Relaxed structures: R3m ZrCl2(0001) on P63/mmc WSe2(0001)

1 cell of ZrCl2(0001) on 1 of WSe2(0001), with [2-1-10] along [11-20]; the film is strained by −2.6% and −2.6% in the plane and +1.6% along its normal. The learned potential PET-MAD placed the film on the substrate, for up to three pairs of terminations. DFT then relaxed up to 6 Å on each side of the interface, with the rest of the substrate held and the rest of the film rigid, and the same atoms of each slab alone.

The interface (8 Cl, 8 Se, 4 W and 4 Zr atoms), relaxed in r2SCAN+rVV10:
24
Lattice="3.2993 0 0 -1.6497 2.8573 0 0 0 64" pbc="T T F"
Se 1.656 0.946 7.341
W 0.004 1.898 9.005
Se 1.653 0.945 10.665
Se 0 1.905 13.981
W 1.65 0.952 15.647
Se 0 1.905 17.314
Se 1.65 0.952 20.523
W 0 1.905 22.189
Se 1.65 0.952 23.855
Se 1.643 2.844 27.059
W -0.008 1.891 28.72
Se 1.642 2.842 30.382
Cl 1.64 0.931 33.566
Zr -0.01 1.883 35.321
Cl 1.64 0.93 37.075
Cl 1.649 2.787 40.073
Zr 1.649 0.882 41.823
Cl 1.649 2.788 43.572
Cl 0 1.835 46.648
Zr 1.649 2.787 48.399
Cl 0 1.835 50.147
Cl 1.651 0.885 53.157
Zr 0 1.837 54.907
Cl 1.652 0.885 56.659

The strained slab of R3m ZrCl2(0001) alone (8 Cl and 4 Zr atoms), relaxed in r2SCAN+rVV10:
12
Lattice="3.2993 0 0 -1.6497 2.8573 0 0 0 38.4" pbc="T T F"
Cl 1.645 0.887 7.655
Zr -0.004 1.841 9.409
Cl 1.644 0.889 11.163
Cl 1.649 2.787 14.159
Zr 1.649 0.882 15.909
Cl 1.649 2.788 17.658
Cl 0 1.835 20.734
Zr 1.649 2.787 22.485
Cl 0 1.835 24.233
Cl 1.651 0.885 27.243
Zr 0 1.837 28.993
Cl 1.652 0.885 30.745
